Relaxed structures from a DFT study of these cases:
- Cu vacancy in CuAl2 (I4/mcm)
- interstitial Al in CuAl2 (I4/mcm)
- interstitial Cu in CuAl2 (I4/mcm)
- Al on Cu's site in CuAl2 (I4/mcm)
- Cu on Al's site in CuAl2 (I4/mcm)
- Al vacancy in CuAl2 (I4/mcm)

They can include metastable forms and reference structures, such as a clean host or a free molecule. Learned potentials proposed many of the starting structures, and made any amorphous part.

A periodic cell (Al127Cu64), relaxed in r2SCAN:
191
Lattice="-12.0028 0 -9.6007 0 12.0028 -9.6007 12.0028 0 -9.6007" pbc="T T T"
Al 0.974 9.976 -26.399
Al 0.962 8.051 -24.007
Al -0.951 9.964 -24.007
Al -3.957 11.044 -24.002
Al 2.044 11.046 -23.997
Cu 0.002 6.011 -22.804
Cu -2.991 9.004 -22.804
Cu 3.005 9.001 -22.803
Cu -6.016 11.991 -22.801
Cu 6 12 -22.803
Al 0.954 3.963 -21.602
Al -2.04 5.046 -21.602
Al -3.956 6.962 -21.602
Al 2.049 6.958 -21.602
Al -0.948 8.054 -21.602
Al -5.039 9.956 -21.602
Al 0.961 9.963 -21.602
Al 3.956 11.046 -21.602
Al -2.044 11.051 -21.602
Cu 0.002 6.011 -20.399
Cu -2.991 9.004 -20.399
Cu 3.005 9.001 -20.4
Cu -6.016 11.991 -20.402
Cu 6 12 -20.4
Al -10.002 11.003 -19.292
Al 0.94 2.052 -19.199
Al -0.963 3.973 -19.195
Al -3.956 5.046 -19.199
Al 2.042 5.045 -19.201
Al -2.041 6.961 -19.192
Al 3.957 6.958 -19.201
Al -5.03 8.039 -19.195
Al 6.959 8.044 -19.202
Al 0.962 8.051 -19.197
Al -6.95 9.942 -19.199
Al -0.951 9.964 -19.197
Al 5.046 9.958 -19.198
Al -3.957 11.044 -19.201
Al 2.044 11.046 -19.206
Al 8.048 11.046 -19.204
Cu 0.005 0.003 -18.013
Cu -3.003 3.006 -17.998
Cu 2.995 3 -18.003
Cu -5.996 5.999 -17.998
Cu 0.002 6.013 -17.995
Cu 5.997 5.998 -18.003
Cu -8.999 9.007 -18.013
Cu -2.989 9.004 -17.995
Cu 3.005 9.004 -17.996
Cu 9.01 9.005 -18.009
Cu -6.002 11.997 -18.003
Cu 5.999 12.001 -17.998
Al 2.043 0.953 -16.811
Al -0.957 2.047 -16.801
Al -5.047 3.956 -16.798
Al 0.952 3.962 -16.8
Al -2.044 5.048 -16.794
Al 3.953 5.047 -16.801
Al -3.954 6.959 -16.794
Al 2.044 6.965 -16.791
Al 8.049 6.959 -16.809
Al -6.955 8.045 -16.801
Al 5.048 8.045 -16.802
Al -0.942 8.06 -16.78
Al -5.04 9.954 -16.8
Al 0.974 9.976 -16.804
Al 6.962 9.954 -16.802
Al -8.049 11.045 -16.811
Al -2.037 11.046 -16.791
Al 3.953 11.045 -16.791
Al 9.966 11.046 -16.811
Cu 0.002 0.005 -15.607
Cu -3.004 2.996 -15.599
Cu 2.999 2.998 -15.605
Cu -6.006 5.998 -15.599
Cu 0.003 6.01 -15.594
Cu 6.006 5.999 -15.605
Cu -8.997 9.004 -15.607
Cu -2.992 9.005 -15.594
Cu 3.004 9.007 -15.59
Cu 9.014 9.004 -15.608
Cu -6.004 12.001 -15.605
Cu 6.001 11.997 -15.599
Al -2.044 0.957 -14.401
Al 3.957 0.956 -14.405
Al -5.052 2.039 -14.399
Al 0.955 2.045 -14.404
Al 6.956 2.044 -14.404
Al -6.963 3.95 -14.399
Al -0.958 3.958 -14.401
Al 5.044 3.955 -14.404
Al -9.961 5.045 -14.402
Al -3.966 5.037 -14.403
Al 2.044 5.047 -14.398
Al 8.046 5.046 -14.404
Al -2.058 6.944 -14.407
Al -8.045 6.958 -14.401
Al 3.969 6.952 -14.406
Al 9.962 6.961 -14.41
Al -5.044 8.044 -14.401
Al 6.973 8.039 -14.408
Al 0.963 8.063 -14.389
Al 5.052 9.942 -14.404
Al -6.957 9.958 -14.404
Al -0.939 9.965 -14.389
Al -3.955 11.046 -14.398
Al 2 11.003 -14.311
Cu -0.001 0.004 -13.202
Cu -9.014 2.986 -13.2
Cu -3.005 2.999 -13.2
Cu 2.998 2.999 -13.203
Cu 8.995 3.009 -13.203
Cu -6.003 5.997 -13.2
Cu -0.002 6.012 -13.198
Cu 6.009 5.994 -13.203
Cu -2.99 9 -13.198
Cu 3.026 8.971 -13.195
Al -3.968 0.952 -12.001
Al 2.044 0.956 -12.001
Al 8.042 0.958 -12.001
Al -6.976 2.026 -12.001
Al -0.954 2.05 -12.001
Al 5.044 2.043 -12.001
Al 11.036 2.061 -12.001
Al -5.057 3.945 -12.001
Al 0.96 3.967 -12.001
Al 6.955 3.954 -12.001
Al -8.051 5.034 -12.001
Al -2.047 5.047 -12.001
Al 3.958 5.041 -12.001
Al -3.955 6.955 -12.001
Al 2.057 6.968 -12.001
Al -6.952 8.048 -12.001
Al 5.062 8.035 -12.001
Al -0.946 8.056 -12.001
Al -5.035 9.962 -12.001
Al 3.937 11.009 -12.001
Al -2.034 11.059 -12.001
Cu -0.001 0.004 -10.799
Cu -9.014 2.986 -10.802
Cu -3.005 2.999 -10.802
Cu 2.998 2.999 -10.799
Cu 8.995 3.009 -10.799
Cu -6.003 5.997 -10.802
Cu -0.002 6.012 -10.804
Cu 6.009 5.994 -10.799
Cu -2.99 9 -10.804
Cu 3.026 8.971 -10.807
Al -8.065 0.937 -9.595
Al -2.044 0.957 -9.601
Al 3.957 0.956 -9.597
Al 9.952 0.968 -9.596
Al -5.052 2.039 -9.603
Al 0.955 2.045 -9.598
Al 6.956 2.044 -9.598
Al -6.963 3.95 -9.603
Al -0.958 3.958 -9.601
Al 5.044 3.955 -9.598
Al -3.966 5.037 -9.599
Al 2.044 5.047 -9.604
Al -2.058 6.944 -9.595
Al 3.969 6.952 -9.596
Al 0.963 8.063 -9.613
Al -0.939 9.965 -9.613
Cu 0.002 0.005 -8.395
Cu -3.004 2.996 -8.403
Cu 2.999 2.998 -8.397
Cu 0.003 6.01 -8.408
Al -3.955 0.953 -7.201
Al 2.043 0.953 -7.19
Al 8.048 0.953 -7.201
Al -6.958 2.044 -7.208
Al -0.957 2.047 -7.201
Al 5.045 2.044 -7.193
Al -5.047 3.956 -7.204
Al 0.952 3.962 -7.202
Al -2.044 5.048 -7.208
Al 3.953 5.047 -7.201
Al 2.044 6.965 -7.211
Al -0.942 8.06 -7.222
Cu 0.005 0.003 -5.989
Cu -3.003 3.006 -6.004
Cu 2.995 3 -5.998
Cu 0.002 6.013 -6.007
Al 3.938 0.937 -4.806
Al -2.05 0.968 -4.806
Al 0.94 2.052 -4.803
Al -0.963 3.973 -4.807
Cu -0.031 0.025 -3.595
Al 2.007 0.936 -2.4
Cu -0.031 0.025 -1.206

A periodic cell (Al127Cu65), relaxed in r2SCAN:
192
Lattice="-12.0028 0 -9.6007 0 12.0028 -9.6007 12.0028 0 -9.6007" pbc="T T T"
Al 0.957 8.049 -24.006
Al -0.953 9.959 -24.006
Al -3.957 11.046 -24.005
Al 2.042 11.044 -24.005
Cu 0 6.006 -22.805
Cu -2.996 9.002 -22.805
Cu 3.001 9.002 -22.804
Cu -6.008 11.998 -22.8
Cu 5.998 12.001 -22.803
Al 0.957 3.965 -21.602
Al -2.043 5.047 -21.602
Al -3.955 6.959 -21.602
Al 2.044 6.959 -21.602
Al -0.953 8.049 -21.602
Al -5.037 9.959 -21.602
Al 0.957 9.959 -21.602
Al -2.043 11.046 -21.602
Al 3.955 11.045 -21.602
Cu 0 6.006 -20.399
Cu -2.996 9.002 -20.399
Cu 3.001 9.002 -20.399
Cu -6.008 11.998 -20.403
Cu 5.998 12.001 -20.4
Al -10.006 10.999 -19.29
Al 0.95 2.045 -19.203
Al -0.959 3.964 -19.199
Al -3.956 5.047 -19.2
Al 2.044 5.045 -19.199
Al -2.042 6.96 -19.195
Al 3.957 6.958 -19.2
Al -5.038 8.043 -19.199
Al 0.957 8.049 -19.198
Al 6.962 8.049 -19.204
Al -6.957 9.952 -19.203
Al -0.953 9.959 -19.198
Al 5.044 9.957 -19.198
Al -3.957 11.046 -19.199
Al 2.042 11.044 -19.198
Al 8.042 11.045 -19.203
Cu 0.002 0.001 -18.01
Cu -3.002 3.004 -17.999
Cu 2.999 2.994 -18.006
Cu -5.998 6 -17.999
Cu 0.002 6.007 -17.994
Cu 6.002 6.003 -18.003
Cu -9.001 9.004 -18.01
Cu -2.995 9.004 -17.994
Cu 3.001 9.002 -17.995
Cu 9.012 9.006 -18.01
Cu -6.008 12.001 -18.006
Cu 5.998 12.001 -17.998
Al 2.043 0.952 -16.808
Al -0.956 2.045 -16.804
Al -5.045 3.957 -16.797
Al 0.955 3.958 -16.799
Al -2.042 5.049 -16.795
Al 3.958 5.041 -16.803
Al -3.953 6.96 -16.795
Al 2.047 6.959 -16.794
Al 8.049 6.96 -16.807
Al -6.957 8.046 -16.804
Al 5.045 8.046 -16.799
Al -0.949 8.053 -16.789
Al -11.036 9.969 -16.818
Al -5.044 9.957 -16.799
Al 0.967 9.969 -16.785
Al 6.959 9.957 -16.804
Al -8.051 11.045 -16.808
Al -2.043 11.049 -16.794
Al 3.952 11.045 -16.795
Al 9.96 11.049 -16.809
Cu 0 0 -15.608
Cu -2.999 3.001 -15.599
Cu 2.999 2.997 -15.605
Cu -6.001 6.003 -15.599
Cu 0.004 6.011 -15.593
Cu 6.004 6 -15.604
Cu -9.002 9.002 -15.608
Cu -2.991 9.006 -15.593
Cu 3.002 9.004 -15.592
Cu 9.007 9.004 -15.608
Cu -6.005 12.001 -15.605
Cu 5.995 12.001 -15.597
Al -2.044 0.956 -14.403
Al 3.955 0.954 -14.405
Al -5.048 2.044 -14.399
Al 0.955 2.044 -14.404
Al 6.955 2.043 -14.405
Al -6.958 3.954 -14.399
Al -0.953 3.962 -14.398
Al 5.044 3.954 -14.405
Al -9.959 5.045 -14.404
Al -3.955 5.047 -14.399
Al 2.043 5.042 -14.399
Al 8.047 5.047 -14.402
Al 3.96 6.949 -14.401
Al -8.046 6.958 -14.403
Al -2.039 6.964 -14.385
Al 9.961 6.96 -14.407
Al -5.04 8.049 -14.398
Al 6.965 8.043 -14.404
Al 0.968 8.064 -14.372
Al -6.958 9.957 -14.404
Al -0.938 9.97 -14.372
Al 5.045 9.952 -14.399
Al -3.96 11.045 -14.399
Al 1.996 10.999 -14.312
Cu 0 0 -13.203
Cu -9.007 2.994 -13.2
Cu -3 3 -13.2
Cu 2.999 2.997 -13.202
Cu 8.996 3.004 -13.202
Cu -6.002 6.002 -13.2
Cu 0.001 6.012 -13.196
Cu 6.005 5.995 -13.202
Cu -2.99 9.003 -13.196
Cu 3.026 8.974 -13.194
Al -3.961 0.955 -12.001
Al 2.043 0.954 -12.001
Al 8.038 0.959 -12.001
Al -6.964 2.038 -12.001
Al -0.954 2.045 -12.001
Al 5.043 2.042 -12.001
Al 11.039 2.064 -12.001
Al -5.048 3.954 -12.001
Al 0.956 3.961 -12.001
Al 6.955 3.955 -12.001
Al -8.047 5.041 -12.001
Al -2.042 5.048 -12.001
Al 3.959 5.038 -12.001
Al -3.954 6.96 -12.001
Al 2.05 6.962 -12.001
Al -6.957 8.048 -12.001
Al 5.065 8.038 -12.001
Al -0.877 8.125 -12.001
Al -5.041 9.958 -12.001
Cu 0.965 9.967 -12.001
Al 3.939 11.023 -12.001
Al -2.04 11.052 -12.001
Cu 0 0 -10.798
Cu -9.007 2.994 -10.802
Cu -3 3 -10.802
Cu 2.999 2.997 -10.8
Cu 8.996 3.004 -10.799
Cu -6.002 6.002 -10.802
Cu 0.001 6.012 -10.805
Cu 6.005 5.995 -10.799
Cu -2.99 9.003 -10.805
Cu 3.026 8.974 -10.808
Al -8.076 0.926 -9.608
Al -2.044 0.956 -9.599
Al 3.955 0.954 -9.596
Al 9.95 0.959 -9.601
Al -5.048 2.044 -9.603
Al 0.955 2.044 -9.598
Al 6.955 2.043 -9.596
Al -6.958 3.954 -9.603
Al -0.953 3.962 -9.604
Al 5.044 3.954 -9.596
Al -3.955 5.047 -9.603
Al 2.043 5.042 -9.603
Al 3.96 6.949 -9.601
Al -2.039 6.964 -9.617
Al 0.968 8.064 -9.63
Al -0.938 9.97 -9.63
Cu 0 0 -8.394
Cu -2.999 3.001 -8.402
Cu 2.999 2.997 -8.397
Cu 0.004 6.011 -8.409
Al -3.961 0.957 -7.202
Al 2.043 0.952 -7.194
Al 8.041 0.957 -7.199
Al -6.959 2.043 -7.208
Al -0.956 2.045 -7.198
Al 5.043 2.043 -7.193
Al -5.045 3.957 -7.205
Al 0.955 3.958 -7.203
Al -2.042 5.049 -7.207
Al 3.958 5.041 -7.199
Al 2.047 6.959 -7.208
Al -0.949 8.053 -7.213
Cu 0.002 0.001 -5.992
Cu -3.002 3.004 -6.003
Cu 2.999 2.994 -5.996
Cu 0.002 6.007 -6.007
Al 3.927 0.926 -4.793
Al -2.053 0.959 -4.8
Al 0.95 2.045 -4.799
Al -0.959 3.964 -4.803
Cu -0.028 0.026 -3.593
Al 2.021 0.938 -2.4
Cu -0.028 0.026 -1.207

A periodic cell (Al129Cu63), relaxed in r2SCAN:
192
Lattice="-12.0028 0 -9.6007 0 12.0028 -9.6007 12.0028 0 -9.6007" pbc="T T T"
Al 0.953 8.05 -24
Al -0.957 9.962 -24.006
Al -3.953 11.049 -24
Al 2.041 11.046 -24.006
Cu 0 6.007 -22.803
Cu -2.999 9.003 -22.8
Cu 3 9.004 -22.8
Al 2.042 6.963 -21.602
Al -0.955 8.049 -21.601
Al -5.04 9.961 -21.602
Al 0.956 9.961 -21.602
Al -2.042 11.046 -21.602
Al 3.954 11.047 -21.601
Cu 0 6.005 -20.402
Cu -3 9.003 -20.402
Cu 3 9.003 -20.402
Al 0.991 2.141 -19.158
Al -0.974 3.974 -19.2
Al -3.96 5.059 -19.199
Al 2.046 5.054 -19.198
Al -2.042 6.963 -19.201
Al 3.959 6.96 -19.202
Al -5.042 8.044 -19.202
Al 0.955 8.049 -19.202
Al 6.943 8.042 -19.199
Al -6.949 9.956 -19.198
Al -0.956 9.961 -19.201
Al 5.04 9.961 -19.201
Al -9.861 11.012 -19.158
Al -3.954 11.047 -19.202
Al 2.042 11.046 -19.201
Al 8.029 11.029 -19.2
Cu 0 0 -18.032
Cu -3.012 3.026 -17.991
Cu 3.026 3.012 -17.991
Cu -6.001 6.001 -18
Cu 0 6.007 -18
Cu 6.001 6.001 -18
Cu -8.99 8.977 -17.991
Cu -3 9.004 -18.004
Cu 2.999 9.003 -18.004
Cu 8.977 8.99 -17.991
Al -3.96 0.961 -16.795
Al 2.05 0.954 -16.804
Al -0.954 2.05 -16.804
Al -5.051 3.96 -16.796
Al 0.961 3.96 -16.795
Al -2.044 5.054 -16.793
Al 3.96 5.051 -16.796
Al -3.959 6.959 -16.804
Al 2.045 6.961 -16.804
Al 8.043 6.952 -16.796
Al -6.952 8.043 -16.796
Al -0.953 8.05 -16.803
Al 5.043 8.044 -16.804
Al 11.042 8.042 -16.795
Al -11.049 9.953 -16.804
Al -5.042 9.958 -16.804
Al 0.957 9.962 -16.797
Al 6.949 9.959 -16.793
Al -8.042 11.042 -16.795
Al -2.041 11.046 -16.797
Al 3.953 11.049 -16.803
Al 9.953 11.049 -16.804
Cu 0 0 -15.612
Cu -3 3.005 -15.596
Cu 3.005 3 -15.596
Cu -6.001 6.001 -15.601
Cu 0.003 6.001 -15.601
Cu 6.001 6.001 -15.601
Cu -9.003 8.998 -15.596
Cu -3 8.998 -15.607
Cu 3.005 9.003 -15.607
Cu 8.998 9.003 -15.596
Cu -6.001 11.999 -15.601
Al -2.041 0.957 -14.406
Al 3.953 0.953 -14.4
Al -5.042 2.045 -14.398
Al 0.957 2.041 -14.406
Al 6.949 2.044 -14.409
Al -6.952 3.96 -14.406
Al -0.953 3.953 -14.4
Al 5.043 3.959 -14.398
Al -3.959 5.043 -14.398
Al 2.045 5.042 -14.398
Al -9.959 5.054 -14.409
Al 8.043 5.051 -14.406
Al -2.044 6.949 -14.409
Al -8.044 6.959 -14.398
Al 3.96 6.952 -14.406
Al 9.958 6.961 -14.398
Al -5.051 8.043 -14.406
Al 0.961 8.042 -14.407
Al 6.959 8.044 -14.398
Al -6.961 9.958 -14.398
Al -0.954 9.953 -14.398
Al 5.054 9.959 -14.409
Al -3.96 11.042 -14.407
Al 2.05 11.049 -14.398
Cu -5.996 0 -13.202
Cu 0 0 -13.204
Cu 5.996 0 -13.202
Cu -8.99 3.026 -13.212
Cu -3 2.999 -13.199
Cu 2.999 3 -13.199
Cu 8.977 3.012 -13.212
Cu -6.001 6.001 -13.202
Cu 0 5.996 -13.202
Cu 6.001 6.001 -13.202
Cu -3.012 8.977 -13.212
Cu 3.026 8.99 -13.212
Al -9.861 0.991 -12.045
Al -3.954 0.955 -12
Al 2.042 0.956 -12.001
Al 8.029 0.974 -12.003
Al -6.949 2.046 -12.005
Al -0.956 2.042 -12.001
Al 5.04 2.042 -12.001
Al 11.012 2.141 -12.045
Al -11.029 3.974 -12.003
Al -5.042 3.959 -12
Al 0.955 3.954 -12
Al 6.943 3.96 -12.004
Al -2.042 5.04 -12.001
Al 3.959 5.042 -12
Al -8.042 5.059 -12.004
Al 9.956 5.054 -12.005
Al -3.96 6.943 -12.004
Al 2.046 6.949 -12.005
Al 8.044 6.96 -12
Al -6.96 8.044 -12
Al -0.974 8.029 -12.003
Al 5.059 8.042 -12.004
Al 0.991 9.861 -12.045
Al -5.054 9.956 -12.005
Al -2.141 11.012 -12.045
Al 3.974 11.029 -12.003
Cu -5.998 0 -10.801
Cu 0 0 -10.801
Cu 5.998 0 -10.801
Cu -8.984 3.019 -10.801
Cu -3 3 -10.801
Cu 3 3 -10.801
Cu 8.984 3.019 -10.801
Cu -6.001 6.001 -10.801
Cu 0 5.998 -10.801
Cu 6.001 6.001 -10.801
Cu -3.019 8.984 -10.801
Cu 3.019 8.984 -10.801
Al -8.029 0.974 -9.599
Al -2.042 0.956 -9.6
Al 3.954 0.955 -9.601
Al 9.861 0.991 -9.557
Al -5.04 2.042 -9.6
Al 0.956 2.042 -9.6
Al 6.949 2.046 -9.597
Al -6.943 3.96 -9.598
Al -0.955 3.954 -9.601
Al 5.042 3.959 -9.602
Al -3.959 5.042 -9.602
Al 2.042 5.04 -9.6
Al -2.046 6.949 -9.597
Al 3.96 6.943 -9.598
Al 0.974 8.029 -9.599
Al -0.991 9.861 -9.557
Cu -5.996 0 -8.399
Cu 0 0 -8.398
Cu 5.996 0 -8.399
Cu -2.999 3 -8.403
Cu 3 2.999 -8.403
Cu 0 5.996 -8.399
Al -3.953 0.953 -7.202
Al 2.041 0.957 -7.196
Al -6.949 2.044 -7.193
Al -0.957 2.041 -7.196
Al 5.042 2.045 -7.203
Al -5.043 3.959 -7.204
Al 0.953 3.953 -7.202
Al -2.045 5.042 -7.203
Al 3.959 5.043 -7.204
Al 2.044 6.949 -7.193
Cu 0 0 -5.99
Cu 6.001 0.003 -6
Cu -3.005 3 -6.006
Cu 3 3.005 -6.006
Cu -0.003 6.001 -6
Al -2.05 0.954 -4.797
Al 3.96 0.961 -4.807
Al 0.954 2.05 -4.797
Al -0.961 3.96 -4.807
Cu 0 0 -3.57
Al 0 0 -1.2
